Relaxed structures from a DFT study of NH2 adsorbed on Ru(0001) precovered with 9.8 CH per nm²

They can include metastable forms and reference structures, such as a clean host or a free molecule. Learned potentials proposed many of the starting structures, and made any amorphous part.

A slab (C10H12NRu64), relaxed in rev-vdW-DF2 with the first 32 atoms held:
87
Lattice="10.8425 0 0 -5.4212 9.3898 0 0 0 22.5" pbc="T T F"
Ru 0 1.565 6
Ru 2.711 1.565 6
Ru 5.421 1.565 6
Ru 8.132 1.565 6
Ru -1.355 3.912 6
Ru 1.355 3.912 6
Ru 4.066 3.912 6
Ru 6.777 3.912 6
Ru -2.711 6.26 6
Ru 0 6.26 6
Ru 2.711 6.26 6
Ru 5.421 6.26 6
Ru -4.066 8.607 6
Ru -1.355 8.607 6
Ru 1.355 8.607 6
Ru 4.066 8.607 6
Ru 1.355 0.783 8.138
Ru 4.066 0.783 8.138
Ru 6.777 0.783 8.138
Ru 9.487 0.783 8.138
Ru 0 3.13 8.138
Ru 2.711 3.13 8.138
Ru 5.421 3.13 8.138
Ru 8.132 3.13 8.138
Ru -1.355 5.477 8.138
Ru 1.355 5.477 8.138
Ru 4.066 5.477 8.138
Ru 6.777 5.477 8.138
Ru -2.711 7.825 8.138
Ru 0 7.825 8.138
Ru 2.711 7.825 8.138
Ru 5.421 7.825 8.138
Ru 5.424 1.567 10.244
Ru 8.14 1.55 10.22
Ru -1.341 3.912 10.247
Ru 4.066 3.915 10.247
Ru 0.015 6.264 10.226
Ru 5.417 6.269 10.224
Ru -0.005 1.564 10.254
Ru 2.736 1.573 10.28
Ru 1.347 3.919 10.259
Ru 6.765 3.907 10.26
Ru -2.717 6.272 10.261
Ru 2.714 6.251 10.287
Ru -4.071 8.595 10.251
Ru -1.336 8.605 10.272
Ru 1.356 8.617 10.259
Ru 4.069 8.607 10.25
Ru 1.319 0.784 12.277
Ru -0.006 3.087 12.384
Ru 5.373 3.098 12.438
Ru 8.149 3.18 12.45
Ru -1.421 5.466 12.441
Ru 6.823 5.461 12.443
Ru 0.005 7.788 12.435
Ru -2.715 7.896 12.355
Ru 3.99 0.723 12.502
Ru 6.766 0.798 12.524
Ru 9.498 0.819 12.465
Ru 2.685 3.12 12.455
Ru 4.093 5.46 12.54
Ru 2.716 7.824 12.535
Ru 5.451 7.825 12.456
Ru 1.315 5.451 12.55
C 5.355 1.568 13.728
C 1.285 3.754 13.733
C 4.058 3.841 13.75
C 4.175 8.664 13.744
C 8.195 1.659 13.75
C 8.123 4.7 13.803
C 2.708 6.24 13.791
C -0.13 6.269 13.756
C 5.546 6.282 13.75
C 1.304 8.591 13.76
N -2.265 8.991 14.084
H 2.408 0.016 14.65
H -1.565 8.577 14.708
H 5.285 1.559 14.827
H 1.237 3.742 14.833
H 4.037 3.805 14.849
H 4.133 8.638 14.843
H 8.177 1.633 14.85
H -2.715 4.706 14.902
H 2.712 6.239 14.891
H -0.125 6.256 14.858
H 5.527 6.281 14.851
H 1.289 8.566 14.86

A slab (C10H12NRu64), relaxed in rev-vdW-DF2 with the first 32 atoms held:
87
Lattice="10.8425 0 0 -5.4212 9.3898 0 0 0 22.5" pbc="T T F"
Ru 0 1.565 6
Ru 2.711 1.565 6
Ru 5.421 1.565 6
Ru 8.132 1.565 6
Ru -1.355 3.912 6
Ru 1.355 3.912 6
Ru 4.066 3.912 6
Ru 6.777 3.912 6
Ru -2.711 6.26 6
Ru 0 6.26 6
Ru 2.711 6.26 6
Ru 5.421 6.26 6
Ru -4.066 8.607 6
Ru -1.355 8.607 6
Ru 1.355 8.607 6
Ru 4.066 8.607 6
Ru 1.355 0.783 8.138
Ru 4.066 0.783 8.138
Ru 6.777 0.783 8.138
Ru 9.487 0.783 8.138
Ru 0 3.13 8.138
Ru 2.711 3.13 8.138
Ru 5.421 3.13 8.138
Ru 8.132 3.13 8.138
Ru -1.355 5.477 8.138
Ru 1.355 5.477 8.138
Ru 4.066 5.477 8.138
Ru 6.777 5.477 8.138
Ru -2.711 7.825 8.138
Ru 0 7.825 8.138
Ru 2.711 7.825 8.138
Ru 5.421 7.825 8.138
Ru -1.344 3.895 10.215
Ru 1.353 3.901 10.25
Ru 6.779 3.907 10.241
Ru -2.709 6.264 10.244
Ru 0.012 6.253 10.247
Ru 5.422 6.267 10.239
Ru -4.078 8.618 10.231
Ru 1.363 8.616 10.239
Ru -0.004 1.57 10.252
Ru 2.706 1.558 10.29
Ru 5.445 1.564 10.255
Ru 8.134 1.56 10.29
Ru 4.077 3.9 10.258
Ru 2.713 6.268 10.261
Ru -1.347 8.621 10.261
Ru 4.072 8.595 10.269
Ru 2.711 3.176 12.305
Ru 1.363 5.435 12.374
Ru -1.332 5.513 12.445
Ru 4.062 5.451 12.45
Ru 6.746 5.465 12.443
Ru -2.661 7.754 12.35
Ru 1.418 0.749 12.485
Ru 3.989 0.788 12.488
Ru 6.747 0.759 12.535
Ru 9.505 0.77 12.529
Ru 5.403 3.124 12.453
Ru 0.031 3.163 12.457
Ru 8.144 3.158 12.527
Ru -0.06 7.776 12.452
Ru 2.686 7.798 12.532
Ru 5.44 7.806 12.461
C 0.087 1.606 13.716
C 5.332 1.598 13.733
C 6.735 3.942 13.739
C -1.264 4.004 13.748
C 2.657 6.087 13.724
C 5.447 6.249 13.729
C 8.133 1.564 13.777
C -1.413 7.051 13.779
C 1.261 8.525 13.767
C 4.114 8.567 13.765
N 2.708 0.691 14.122
H -2.684 9.219 14.675
H 2.677 1.501 14.752
H 0.115 1.598 14.817
H 5.306 1.588 14.833
H 6.679 3.933 14.838
H -1.262 3.986 14.848
H 2.614 6.083 14.823
H 5.371 6.214 14.826
H 8.124 1.569 14.877
H -1.435 7.047 14.881
H 1.232 8.508 14.867
H 4.12 8.534 14.865

A slab (C10H12NRu64), relaxed in rev-vdW-DF2 with the first 32 atoms held:
87
Lattice="10.8425 0 0 -5.4212 9.3898 0 0 0 22.5" pbc="T T F"
Ru 0 1.565 6
Ru 2.711 1.565 6
Ru 5.421 1.565 6
Ru 8.132 1.565 6
Ru -1.355 3.912 6
Ru 1.355 3.912 6
Ru 4.066 3.912 6
Ru 6.777 3.912 6
Ru -2.711 6.26 6
Ru 0 6.26 6
Ru 2.711 6.26 6
Ru 5.421 6.26 6
Ru -4.066 8.607 6
Ru -1.355 8.607 6
Ru 1.355 8.607 6
Ru 4.066 8.607 6
Ru 1.355 0.783 8.138
Ru 4.066 0.783 8.138
Ru 6.777 0.783 8.138
Ru 9.487 0.783 8.138
Ru 0 3.13 8.138
Ru 2.711 3.13 8.138
Ru 5.421 3.13 8.138
Ru 8.132 3.13 8.138
Ru -1.355 5.477 8.138
Ru 1.355 5.477 8.138
Ru 4.066 5.477 8.138
Ru 6.777 5.477 8.138
Ru -2.711 7.825 8.138
Ru 0 7.825 8.138
Ru 2.711 7.825 8.138
Ru 5.421 7.825 8.138
Ru 2.714 1.555 10.22
Ru -1.357 3.925 10.248
Ru 4.077 3.898 10.24
Ru 0 6.281 10.221
Ru 5.438 6.268 10.243
Ru 1.366 8.602 10.235
Ru 0.009 1.549 10.25
Ru 5.408 1.558 10.259
Ru 8.149 1.564 10.276
Ru 1.347 3.905 10.258
Ru 6.779 3.913 10.254
Ru -2.707 6.253 10.274
Ru 2.713 6.274 10.259
Ru -4.068 8.615 10.272
Ru -1.367 8.617 10.263
Ru 4.071 8.6 10.258
Ru 0.04 7.787 12.343
Ru 6.73 0.754 12.352
Ru -0.029 3.107 12.444
Ru 5.458 3.136 12.352
Ru 2.746 3.175 12.439
Ru 4.019 5.439 12.444
Ru 1.425 5.45 12.443
Ru 2.684 7.856 12.39
Ru 1.387 0.796 12.532
Ru 4.158 0.775 12.504
Ru 9.485 0.773 12.459
Ru 8.127 3.121 12.459
Ru -1.318 5.473 12.54
Ru 6.762 5.459 12.543
Ru -2.709 7.813 12.469
Ru 5.397 7.811 12.541
C -0.029 1.587 13.747
C 2.806 1.637 13.727
C 6.719 3.776 13.735
C 0.144 6.338 13.716
C 3.921 8.62 13.731
C -1.341 3.853 13.753
C 2.705 4.681 13.803
C 5.329 6.201 13.773
C -2.681 6.29 13.775
C -4.02 8.593 13.771
N 5.555 0.697 14.092
H 5.571 1.527 14.693
H 0.131 9.241 14.669
H -0.07 1.583 14.846
H 2.852 1.634 14.827
H 6.689 3.786 14.837
H 0.151 6.384 14.817
H 3.886 8.581 14.831
H -1.371 3.81 14.852
H 2.708 4.679 14.902
H 5.298 6.184 14.873
H -2.714 6.302 14.875
H -4.02 8.565 14.871
